Relaxed crystal structures

ZnIn2Ga2O7 (P63mc), relaxed in PBEsol:
{"group": "P6_3mc", "cell": {"a": 3.319, "c": 29.223}, "sites": [["Zn", "2b", "1/3", "2/3", 0.5475], ["Ga", "2b", "1/3", "2/3", 0.961], ["Ga", "2a", 0, 0, 0.2544], ["In", "2b", "1/3", "2/3", 0.151], ["In", "2b", "1/3", "2/3", 0.3576], ["O", "2b", "1/3", "2/3", 0.0283], ["O", "2b", "1/3", "2/3", 0.6147], ["O", "2a", 0, 0, 0.1874], ["O", "2b", "1/3", "2/3", 0.255], ["O", "2a", 0, 0, 0.3218], ["O", "2b", "1/3", "2/3", 0.8941], ["O", "2b", "1/3", "2/3", 0.4614]]}

In2Ga3O6N (P63mc), relaxed in r2SCAN:
{"group": "P6_3mc", "cell": {"a": 3.306, "c": 29.196}, "sites": [["Ga", "2b", "1/3", "2/3", 0.5485], ["Ga", "2b", "1/3", "2/3", 0.9634], ["Ga", "2a", 0, 0, 0.256], ["In", "2b", "1/3", "2/3", 0.1526], ["In", "2b", "1/3", "2/3", 0.3597], ["N", "2b", "1/3", "2/3", 0.0329], ["O", "2b", "1/3", "2/3", 0.6152], ["O", "2a", 0, 0, 0.1881], ["O", "2b", "1/3", "2/3", 0.2547], ["O", "2a", 0, 0, 0.3226], ["O", "2b", "1/3", "2/3", 0.8954], ["O", "2b", "1/3", "2/3", 0.4613]]}

In2GaAl2O6N (P63mc), relaxed in r2SCAN:
{"group": "P6_3mc", "cell": {"a": 3.246, "c": 28.928}, "sites": [["Ga", "2b", "1/3", "2/3", 0.5507], ["Al", "2b", "1/3", "2/3", 0.9653], ["Al", "2a", 0, 0, 0.2595], ["In", "2b", "1/3", "2/3", 0.1568], ["In", "2b", "1/3", "2/3", 0.3623], ["N", "2b", "1/3", "2/3", 0.0339], ["O", "2b", "1/3", "2/3", 0.6185], ["O", "2a", 0, 0, 0.1942], ["O", "2b", "1/3", "2/3", 0.259], ["O", "2a", 0, 0, 0.3242], ["O", "2b", "1/3", "2/3", 0.8998], ["O", "2b", "1/3", "2/3", 0.464]]}

In2Ga2GeO5N2 (P63mc), relaxed in r2SCAN:
{"group": "P6_3mc", "cell": {"a": 3.281, "c": 29.456}, "sites": [["Ga", "2b", "1/3", "2/3", 0.5487], ["Ga", "2b", "1/3", "2/3", 0.9635], ["Ge", "2a", 0, 0, 0.2562], ["In", "2b", "1/3", "2/3", 0.1524], ["In", "2b", "1/3", "2/3", 0.3599], ["N", "2b", "1/3", "2/3", 0.0325], ["O", "2b", "1/3", "2/3", 0.6146], ["O", "2a", 0, 0, 0.1875], ["N", "2b", "1/3", "2/3", 0.2546], ["O", "2a", 0, 0, 0.3226], ["O", "2b", "1/3", "2/3", 0.8954], ["O", "2b", "1/3", "2/3", 0.4608]]}

ScIn3Ga6O12N2 (P3m1), relaxed in r2SCAN:
{"group": "P3m1", "cell": {"a": 3.297, "c": 29.079}, "sites": [["N", "1b", "1/3", "2/3", 0.033], ["Ga", "1c", "2/3", "1/3", 0.0491], ["O", "1c", "2/3", "1/3", 0.1157], ["Sc", "1b", "1/3", "2/3", 0.1512], ["O", "1a", 0, 0, 0.1835], ["Ga", "1a", 0, 0, 0.2511], ["O", "1b", "1/3", "2/3", 0.2488], ["O", "1a", 0, 0, 0.3178], ["In", "1b", "1/3", "2/3", 0.3556], ["O", "1c", "2/3", "1/3", 0.3912], ["Ga", "1c", "2/3", "1/3", 0.4599], ["O", "1b", "1/3", "2/3", 0.4573], ["N", "1c", "2/3", "1/3", 0.5296], ["Ga", "1b", "1/3", "2/3", 0.5457], ["O", "1b", "1/3", "2/3", 0.6124], ["In", "1c", "2/3", "1/3", 0.6504], ["O", "1a", 0, 0, 0.686], ["Ga", "1a", 0, 0, 0.7545], ["O", "1c", "2/3", "1/3", 0.7527], ["O", "1a", 0, 0, 0.8212], ["In", "1c", "2/3", "1/3", 0.8589], ["O", "1b", "1/3", "2/3", 0.8946], ["Ga", "1b", "1/3", "2/3", 0.9632], ["O", "1c", "2/3", "1/3", 0.9607]]}

In2Ga3O6N (R3m), relaxed in r2SCAN:
{"group": "R3m", "cell": {"a": 3.304, "c": 43.866}, "sites": [["Ga", "3a", 0, 0, 0.3659], ["Ga", "3a", 0, 0, 0.6425], ["Ga", "3a", 0, 0, 0.8377], ["In", "3a", 0, 0, 0.1022], ["In", "3a", 0, 0, 0.2401], ["N", "3a", 0, 0, 0.6887], ["O", "3a", 0, 0, 0.4103], ["O", "3a", 0, 0, 0.7924], ["O", "3a", 0, 0, 0.17], ["O", "3a", 0, 0, 0.882], ["O", "3a", 0, 0, 0.5971], ["O", "3a", 0, 0, 0.3076]]}

In4Ga3Al3O12N2 (P-6m2), relaxed in r2SCAN:
{"group": "P-6m2", "cell": {"a": 3.265, "c": 28.913}, "sites": [["Ga", "1a", 0, 0, 0], ["O", "1c", "1/3", "2/3", 0], ["N", "2g", 0, 0, 0.0716], ["Ga", "2h", "1/3", "2/3", 0.0874], ["O", "2h", "1/3", "2/3", 0.1555], ["In", "2g", 0, 0, 0.1931], ["O", "2i", "2/3", "1/3", 0.2305], ["Al", "2i", "2/3", "1/3", 0.2954], ["O", "2g", 0, 0, 0.2954], ["O", "2i", "2/3", "1/3", 0.3603], ["In", "2g", 0, 0, 0.3977], ["O", "2h", "1/3", "2/3", 0.4351], ["Al", "1d", "1/3", "2/3", 0.5], ["O", "1b", 0, 0, 0.5]]}

InPS (P213), relaxed in r2SCAN:
{"group": "P2_13", "cell": {"a": 6.356}, "sites": [["In", "4a", 0.0175, 0.0175, 0.0175], ["P", "4a", 0.5957, 0.5957, 0.5957], ["S", "4a", 0.4033, 0.4033, 0.4033]]}

In2Ga3O6N (P3m1), relaxed in r2SCAN:
{"group": "P3m1", "cell": {"a": 3.3, "c": 29.263}, "sites": [["N", "1b", "1/3", "2/3", 0.0329], ["Ga", "1c", "2/3", "1/3", 0.0493], ["N", "1c", "2/3", "1/3", 0.1189], ["Ga", "1b", "1/3", "2/3", 0.1349], ["O", "1b", "1/3", "2/3", 0.2013], ["In", "1c", "2/3", "1/3", 0.2388], ["O", "1a", 0, 0, 0.2742], ["Ga", "1a", 0, 0, 0.3421], ["O", "1c", "2/3", "1/3", 0.3407], ["O", "1a", 0, 0, 0.4085], ["In", "1c", "2/3", "1/3", 0.4457], ["O", "1b", "1/3", "2/3", 0.4813], ["Ga", "1b", "1/3", "2/3", 0.5491], ["O", "1c", "2/3", "1/3", 0.5478], ["O", "1b", "1/3", "2/3", 0.6156], ["In", "1c", "2/3", "1/3", 0.6528], ["O", "1a", 0, 0, 0.6884], ["Ga", "1a", 0, 0, 0.7562], ["O", "1c", "2/3", "1/3", 0.7548], ["O", "1a", 0, 0, 0.8226], ["In", "1c", "2/3", "1/3", 0.8599], ["O", "1b", "1/3", "2/3", 0.8955], ["Ga", "1b", "1/3", "2/3", 0.9634], ["O", "1c", "2/3", "1/3", 0.9613]]}

In2Ga3O6N (Imm2), relaxed in r2SCAN:
{"group": "Imm2", "cell": {"a": 3.239, "b": 22.273, "c": 4.25}, "sites": [["N", "2a", 0, 0, 0], ["Ga", "2b", 0, 0.5, 0.7381], ["Ga", "4d", 0, 0.0747, 0.7466], ["In", "4d", 0, 0.294, 0.4852], ["O", "4d", 0, 0.4347, 0.0183], ["O", "4d", 0, 0.1418, 0.9729], ["O", "4d", 0, 0.2723, 0.9829]]}

In2Ga3O6N (Pmma), relaxed in r2SCAN:
{"group": "Pmma", "cell": {"a": 29.469, "b": 3.299, "c": 5.701}, "sites": [["N", "4i", 0.0309, 0, 0.3191], ["O", "4j", 0.0409, 0.5, 0.8396], ["Ga", "4i", 0.0399, 0, 0.6605], ["Ga", "4j", 0.0474, 0.5, 0.1725], ["O", "4i", 0.1091, 0, 0.6598], ["O", "4j", 0.1123, 0.5, 0.17], ["In", "4i", 0.1488, 0, 0.3333], ["In", "4j", 0.1454, 0.5, 0.8293], ["O", "4i", 0.1829, 0, -0.0052], ["O", "4j", 0.1837, 0.5, 0.5013], ["Ga", "2e", 0.25, 0, -0.0032], ["Ga", "2f", 0.25, 0.5, 0.5002], ["O", "2e", 0.25, 0, 0.3312], ["O", "2f", 0.25, 0.5, 0.833]]}
